Relaxed structures from a DFT study of H2Se adsorbed on fluorinated α-Al2O3(0001), with 15.3 bridging F per nm²

They can include metastable forms and reference structures, such as a clean host or a free molecule. Learned potentials proposed many of the starting structures, and made any amorphous part.

A slab (Al42F42H2O42Se), relaxed in r2SCAN+rVV10 with the first 28 atoms held:
129
Lattice="12.5758 0 0 -6.2879 10.891 0 0 0 23" pbc="T T F"
F 10.91 0.639 5
F 1.387 1.123 5.001
F 3.873 1.349 5.001
F 6.419 2.195 5.001
F 9.472 2.679 5
F -0.618 2.905 5
F 1.928 3.751 5
F 4.981 4.235 5
F 7.466 4.461 5
F -2.563 5.307 5
F 0.489 5.791 5
F 2.975 6.017 5
F 5.521 6.863 5
F -4.002 7.347 5
F -1.516 7.573 5
F 1.03 8.419 5.001
F 4.082 8.903 5
F 6.568 9.129 5
F -3.462 9.975 5
F -0.409 10.459 5
F 2.077 10.684 5
Al 5.391 1.038 5.824
Al 0.899 2.593 5.824
Al 8.984 4.149 5.824
Al 4.492 5.705 5.824
Al 0.001 7.261 5.824
Al -4.49 8.817 5.824
Al 3.594 10.373 5.824
Al 2.696 0.519 6.153
Al 10.78 2.075 6.152
Al 6.289 3.631 6.153
Al 1.797 5.186 6.152
Al -2.694 6.742 6.152
Al 5.391 8.298 6.152
Al 0.899 9.854 6.152
O 4.28 0.076 7.066
O 6.778 0.556 7.066
O 9.605 0.924 7.066
O -0.212 1.632 7.066
O 2.287 2.112 7.066
O 5.113 2.48 7.066
O 7.873 3.188 7.066
O 10.371 3.668 7.065
O 0.622 4.036 7.065
O 3.381 4.744 7.066
O 5.88 5.224 7.066
O 8.706 5.592 7.066
O -1.11 6.3 7.066
O 1.389 6.78 7.066
O 4.215 7.147 7.065
O 6.975 7.856 7.066
O -3.103 8.335 7.066
O -0.276 8.703 7.066
O 2.483 9.412 7.066
O 4.982 9.892 7.066
O -4.767 10.259 7.066
Al 0.001 0 7.882
Al 8.085 1.556 7.88
Al 3.594 3.112 7.882
Al -0.897 4.668 7.88
Al 7.187 6.224 7.881
Al 2.696 7.779 7.88
Al -1.796 9.335 7.882
Al 5.39 1.038 8.426
Al 0.9 2.593 8.425
Al 8.983 4.15 8.425
Al 4.492 5.704 8.425
Al 0.001 7.261 8.426
Al -4.49 8.817 8.426
Al 3.594 10.372 8.425
O 8.362 0.113 9.242
O 11.188 0.482 9.241
O 1.112 0.961 9.242
O 3.87 1.669 9.242
O 6.697 2.039 9.242
O 9.197 2.517 9.241
O -0.621 3.225 9.24
O 2.206 3.594 9.242
O 4.705 4.073 9.242
O 7.463 4.781 9.242
O -2.286 5.15 9.242
O 0.214 5.629 9.242
O 2.972 6.336 9.241
O 5.799 6.706 9.241
O 8.299 7.185 9.242
O -1.519 7.892 9.242
O 1.308 8.262 9.243
O 3.807 8.739 9.24
O 6.565 9.448 9.242
O -3.183 9.818 9.242
O -0.683 10.297 9.242
Al 2.695 0.518 10.165
Al 10.781 2.075 10.156
Al 6.288 3.631 10.163
Al 1.797 5.186 10.163
Al -2.694 6.743 10.164
Al 5.391 8.297 10.16
Al 0.899 9.854 10.163
Al 0.002 0 10.48
Al 8.083 1.557 10.475
Al 3.594 3.111 10.477
Al -0.898 4.668 10.476
Al 7.187 6.224 10.477
Al 2.696 7.778 10.474
Al -1.795 9.336 10.478
F 7.06 0.4 11.312
F 9.6 1.242 11.307
F -0.486 1.472 11.307
F 2.564 1.957 11.31
F 5.109 2.798 11.31
F 7.601 3.025 11.31
F -1.926 3.511 11.311
F 0.616 4.354 11.31
F 3.108 4.58 11.31
F 6.158 5.069 11.31
F 8.702 5.91 11.31
F -1.384 6.135 11.311
F 1.667 6.625 11.31
F 4.21 7.467 11.311
F 6.7 7.693 11.309
F -2.824 8.18 11.311
F -0.279 9.022 11.31
F 2.214 9.248 11.313
F 5.253 9.735 11.304
F -4.772 10.576 11.31
F -2.281 10.804 11.31
H 3.775 10.45 13.415
H 10.709 1.481 13.88
Se 10.644 0.204 14.593

A slab (Al42F42H2O42Se), relaxed in r2SCAN+rVV10 with the first 28 atoms held:
129
Lattice="12.5758 0 0 -6.2879 10.891 0 0 0 23" pbc="T T F"
F 10.91 0.639 5
F 1.387 1.123 5.001
F 3.873 1.349 5.001
F 6.419 2.195 5.001
F 9.472 2.679 5
F -0.618 2.905 5
F 1.928 3.751 5
F 4.981 4.235 5
F 7.466 4.461 5
F -2.563 5.307 5
F 0.489 5.791 5
F 2.975 6.017 5
F 5.521 6.863 5
F -4.002 7.347 5
F -1.516 7.573 5
F 1.03 8.419 5.001
F 4.082 8.903 5
F 6.568 9.129 5
F -3.462 9.975 5
F -0.409 10.459 5
F 2.077 10.684 5
Al 5.391 1.038 5.824
Al 0.899 2.593 5.824
Al 8.984 4.149 5.824
Al 4.492 5.705 5.824
Al 0.001 7.261 5.824
Al -4.49 8.817 5.824
Al 3.594 10.373 5.824
Al 2.696 0.519 6.153
Al 10.78 2.075 6.152
Al 6.289 3.631 6.152
Al 1.797 5.186 6.152
Al -2.694 6.742 6.152
Al 5.39 8.298 6.152
Al 0.899 9.854 6.152
O 4.28 0.076 7.066
O 6.778 0.556 7.065
O 9.605 0.924 7.065
O -0.212 1.632 7.066
O 2.287 2.112 7.066
O 5.113 2.48 7.066
O 7.873 3.188 7.066
O 10.371 3.668 7.066
O 0.622 4.036 7.065
O 3.381 4.744 7.066
O 5.88 5.224 7.065
O 8.707 5.592 7.065
O -1.11 6.3 7.066
O 1.389 6.779 7.065
O 4.215 7.147 7.065
O 6.975 7.856 7.065
O -3.103 8.336 7.066
O -0.276 8.703 7.066
O 2.483 9.412 7.066
O 4.982 9.891 7.066
O -4.767 10.259 7.066
Al 0.001 0 7.88
Al 8.085 1.556 7.88
Al 3.594 3.112 7.881
Al -0.897 4.668 7.881
Al 7.187 6.224 7.88
Al 2.695 7.779 7.881
Al -1.795 9.335 7.881
Al 5.39 1.038 8.425
Al 0.899 2.594 8.425
Al 8.984 4.149 8.426
Al 4.491 5.705 8.425
Al 0.001 7.261 8.426
Al -4.49 8.817 8.425
Al 3.593 10.373 8.425
O 8.361 0.114 9.241
O 11.188 0.482 9.242
O 1.112 0.961 9.242
O 3.87 1.669 9.241
O 6.697 2.039 9.241
O 9.197 2.517 9.242
O -0.621 3.224 9.241
O 2.206 3.595 9.241
O 4.706 4.073 9.241
O 7.463 4.78 9.241
O -2.286 5.15 9.242
O 0.214 5.628 9.241
O 2.972 6.336 9.242
O 5.799 6.706 9.24
O 8.299 7.185 9.242
O -1.519 7.892 9.241
O 1.308 8.262 9.241
O 3.807 8.74 9.24
O 6.565 9.448 9.24
O -3.183 9.818 9.241
O -0.684 10.297 9.241
Al 2.696 0.519 10.163
Al 10.781 2.075 10.162
Al 6.288 3.631 10.163
Al 1.797 5.186 10.164
Al -2.694 6.742 10.163
Al 5.391 8.298 10.156
Al 0.898 9.854 10.161
Al 0.003 0.002 10.476
Al 8.083 1.557 10.474
Al 3.593 3.112 10.477
Al -0.898 4.668 10.477
Al 7.187 6.224 10.476
Al 2.694 7.779 10.477
Al -1.795 9.335 10.477
F 7.058 0.402 11.311
F 9.597 1.24 11.313
F -0.488 1.467 11.311
F 2.564 1.957 11.31
F 5.109 2.799 11.31
F 7.6 3.025 11.31
F -1.928 3.511 11.309
F 0.617 4.353 11.31
F 3.109 4.581 11.31
F 6.158 5.07 11.31
F 8.701 5.911 11.31
F -1.384 6.136 11.31
F 1.666 6.625 11.31
F 4.211 7.467 11.311
F 6.699 7.693 11.31
F -2.825 8.181 11.31
F -0.28 9.022 11.309
F 2.213 9.253 11.305
F 5.258 9.736 11.305
F -4.772 10.576 11.309
F -2.281 10.804 11.31
H 3.573 10.48 13.38
H 4.595 8.72 13.813
Se 3.836 9.701 14.59

A slab (Al42F42H2O42Se), relaxed in r2SCAN+rVV10 with the first 28 atoms held:
129
Lattice="12.5758 0 0 -6.2879 10.891 0 0 0 23" pbc="T T F"
F 10.91 0.639 5
F 1.387 1.123 5.001
F 3.873 1.349 5.001
F 6.419 2.195 5.001
F 9.472 2.679 5
F -0.618 2.905 5
F 1.928 3.751 5
F 4.981 4.235 5
F 7.466 4.461 5
F -2.563 5.307 5
F 0.489 5.791 5
F 2.975 6.017 5
F 5.521 6.863 5
F -4.002 7.347 5
F -1.516 7.573 5
F 1.03 8.419 5.001
F 4.082 8.903 5
F 6.568 9.129 5
F -3.462 9.975 5
F -0.409 10.459 5
F 2.077 10.684 5
Al 5.391 1.038 5.824
Al 0.899 2.593 5.824
Al 8.984 4.149 5.824
Al 4.492 5.705 5.824
Al 0.001 7.261 5.824
Al -4.49 8.817 5.824
Al 3.594 10.373 5.824
Al 2.696 0.519 6.153
Al 10.78 2.075 6.152
Al 6.289 3.631 6.153
Al 1.798 5.186 6.152
Al -2.694 6.742 6.152
Al 5.39 8.298 6.152
Al 0.899 9.854 6.153
O 4.28 0.076 7.066
O 6.778 0.556 7.066
O 9.605 0.924 7.066
O -0.212 1.632 7.065
O 2.287 2.112 7.066
O 5.113 2.48 7.066
O 7.873 3.188 7.066
O 10.372 3.668 7.066
O 0.622 4.036 7.066
O 3.382 4.744 7.066
O 5.88 5.224 7.066
O 8.707 5.592 7.066
O -1.11 6.3 7.066
O 1.388 6.78 7.066
O 4.215 7.148 7.065
O 6.975 7.855 7.066
O -3.103 8.335 7.066
O -0.276 8.704 7.066
O 2.483 9.412 7.066
O 4.982 9.892 7.066
O -4.768 10.259 7.066
Al 0.001 0 7.88
Al 8.085 1.556 7.881
Al 3.594 3.112 7.885
Al -0.898 4.668 7.88
Al 7.187 6.223 7.881
Al 2.696 7.779 7.88
Al -1.796 9.336 7.88
Al 5.391 1.038 8.426
Al 0.9 2.594 8.425
Al 8.983 4.149 8.426
Al 4.492 5.704 8.426
Al 0.001 7.262 8.426
Al -4.491 8.816 8.425
Al 3.594 10.373 8.426
O 8.362 0.113 9.242
O 11.188 0.483 9.242
O 1.111 0.959 9.239
O 3.871 1.669 9.242
O 6.699 2.038 9.241
O 9.198 2.518 9.242
O -0.62 3.224 9.243
O 2.205 3.594 9.242
O 4.705 4.073 9.242
O 7.464 4.78 9.242
O -2.285 5.15 9.242
O 0.214 5.629 9.242
O 2.971 6.338 9.239
O 5.799 6.706 9.242
O 8.299 7.185 9.242
O -1.519 7.892 9.242
O 1.307 8.263 9.242
O 3.807 8.741 9.242
O 6.565 9.447 9.242
O -3.184 9.817 9.241
O -0.685 10.297 9.242
Al 2.695 0.518 10.155
Al 10.781 2.075 10.163
Al 6.289 3.63 10.164
Al 1.798 5.188 10.158
Al -2.694 6.743 10.163
Al 5.39 8.297 10.163
Al 0.899 9.855 10.163
Al 8.086 1.557 10.477
Al 3.595 3.113 10.486
Al -0.898 4.668 10.475
Al 7.186 6.223 10.477
Al 2.695 7.78 10.476
Al -1.796 9.336 10.476
Al -6.288 10.89 10.475
F 7.057 0.402 11.311
F 9.601 1.243 11.311
F -0.482 1.468 11.311
F 2.551 1.954 11.298
F 5.113 2.792 11.306
F 7.602 3.025 11.31
F -1.923 3.513 11.312
F 0.617 4.355 11.314
F 3.108 4.59 11.303
F 6.158 5.068 11.31
F 8.702 5.911 11.311
F -1.383 6.136 11.311
F 1.664 6.626 11.308
F 4.209 7.466 11.31
F 6.701 7.692 11.311
F -2.824 8.181 11.311
F -0.282 9.024 11.312
F 2.209 9.248 11.311
F 5.26 9.736 11.311
F -4.773 10.577 11.31
F -2.285 10.805 11.311
H 1.723 3.27 13.695
H 2.849 1.583 14.153
Se 2.891 2.996 14.533
